Relaxed structures: PtTeS on Mo0.75W0.25Te2

In the stack, the two sheets are strained by up to about 3% to share a cell.

The stack (Mo12Pt13S13Te45W4), relaxed in r2SCAN+rVV10:
87
Lattice="13.8604 0 0 -6.9302 12.0035 0 0 0 23.6473" pbc="T T F"
Te 0.002 2 6.962
Te 3.473 1.996 6.971
Te 6.927 2 6.975
Te 10.395 2.004 6.966
Te -1.73 5.008 6.966
Te 1.736 5.007 6.972
Te 5.198 5.001 6.975
Te 8.663 5.007 6.976
Te -3.465 8 6.975
Te 0.002 8.003 6.975
Te 3.459 8 6.974
Te 6.931 7.998 6.973
Te -5.195 10.997 6.964
Te -1.732 11.003 6.975
Te 1.727 11.004 6.968
Te 5.193 11.003 6.964
Mo 6.928 0.001 8.801
Mo 10.386 0.005 8.785
Mo -1.727 3.009 8.783
W 1.741 2.999 8.79
Mo 5.198 3.003 8.803
W 8.662 3.006 8.799
Mo -3.457 6 8.8
Mo 0.005 6.003 8.798
Mo 3.47 6.002 8.803
Mo 6.927 5.999 8.804
W -1.732 9 8.805
Mo 1.729 9.011 8.8
W 5.191 9.002 8.795
Mo 8.661 8.998 8.796
Mo -3.469 11.994 8.795
Mo 6.932 11.996 8.779
Te 0.003 1.99 10.597
Te 3.466 1.985 10.623
Te 6.931 2.003 10.632
Te 10.409 2.01 10.608
Te -1.716 4.999 10.622
Te 1.74 4.996 10.625
Te 5.197 4.999 10.639
Te 8.67 5.008 10.632
Te -3.469 7.997 10.633
Te 0.006 8.002 10.635
Te 3.456 8.009 10.629
Te 6.921 8.003 10.626
Te -5.211 10.993 10.614
Te -1.738 11.002 10.633
Te 1.73 11.017 10.626
Te 5.188 11.016 10.602
S 6.177 0.477 14.033
S 9.894 1.388 14.048
S 3.51 3.261 14.037
S 7.237 4.169 14.032
S -2.905 5.096 14.039
S 0.835 6.024 14.035
S 4.581 6.936 14.033
S 8.314 7.865 14.036
S -1.821 8.789 14.028
S 1.911 9.698 14.034
S -4.474 11.569 14.044
S -0.23 2.334 14.055
S 5.652 10.624 14.054
Pt 0.313 0.171 15.214
Pt 4.044 1.096 15.209
Pt 7.771 2.013 15.21
Pt 11.5 2.94 15.212
Pt 1.375 3.869 15.212
Pt 5.109 4.786 15.211
Pt 8.838 5.711 15.21
Pt -1.29 6.636 15.205
Pt 2.443 7.559 15.206
Pt 6.177 8.477 15.212
Pt -3.951 9.402 15.205
Pt -0.226 10.325 15.202
Pt 3.507 11.246 15.211
Te 12.036 0.784 16.596
Te 1.914 1.714 16.598
Te 5.643 2.635 16.605
Te 9.365 3.558 16.602
Te -0.76 4.482 16.596
Te 2.979 5.403 16.601
Te 6.705 6.322 16.606
Te -3.425 7.25 16.598
Te 0.31 8.171 16.596
Te 4.043 9.089 16.6
Te 7.777 10.016 16.598
Te -2.353 10.945 16.596
Te 1.374 11.863 16.597
